Relaxed structures from a DFT study of gaseous TiCp(OH)3; name: (cyclopentadienyl)trihydroxotitanium

They can include metastable forms and fragments. An ion may have rearranged or come apart. Learned potentials proposed many of the starting structures.

The neutral form of TiCp(OH)3 (5 C, 8 H, 3 O and 1 Ti atoms, singlet), relaxed in ωB97X-D3(BJ):
17
pbc="F F F"
Ti 0.088 -0.711 0.534
C 1.039 1.203 -0.475
C -0.072 1.642 0.283
C -1.238 1.069 -0.275
C -0.85 0.29 -1.398
C 0.555 0.372 -1.521
H 2.083 1.436 -0.267
H -0.027 2.239 1.192
H -2.251 1.183 0.11
H -1.51 -0.306 -2.028
H 1.161 -0.15 -2.261
O 1.547 -1.754 0.266
H 2.406 -1.59 -0.127
O 0.203 -0.193 2.299
H 0.306 -0.936 2.907
O -1.256 -1.928 0.497
H -2.185 -1.869 0.263

The cation of TiCp(OH)3 (5 C, 8 H, 3 O and 1 Ti atoms, charge +1, doublet), relaxed in ωB97X-D3(BJ):
17
pbc="F F F"
Ti -0.034 -0.958 0.522
C 1.137 1.315 -0.699
C 0.27 1.849 0.217
C -1.074 1.345 -0.085
C -0.982 0.431 -1.169
C 0.368 0.459 -1.608
H 2.214 1.476 -0.758
H 0.512 2.518 1.043
H -1.99 1.632 0.437
H -1.816 -0.057 -1.673
H 0.772 -0.067 -2.476
O 1.565 -1.609 0.18
H 2.415 -1.862 0.558
O -0.21 -0.369 2.179
H -0.666 -0.684 2.97
O -1.198 -2.246 0.308
H -1.283 -3.173 0.054

The anion of TiCp(OH)3 (5 C, 8 H, 3 O and 1 Ti atoms, charge -1, doublet), relaxed in ωB97X-D3(BJ):
17
pbc="F F F"
Ti 0.786 -0.358 -0.009
C -1.673 -0.798 0.153
C -1.402 -0.207 -1.102
C -0.921 1.109 -0.868
C -0.907 1.331 0.536
C -1.37 0.15 1.164
H -1.987 -1.829 0.324
H -1.471 -0.695 -2.075
H -0.569 1.805 -1.63
H -0.57 2.24 1.038
H -1.416 -0.031 2.239
O 1.034 -1.706 1.326
H 1.931 -2.054 1.289
O 2.289 0.9 0.156
H 2.201 1.544 0.865
O 1.604 -0.937 -1.663
H 2.441 -0.463 -1.744
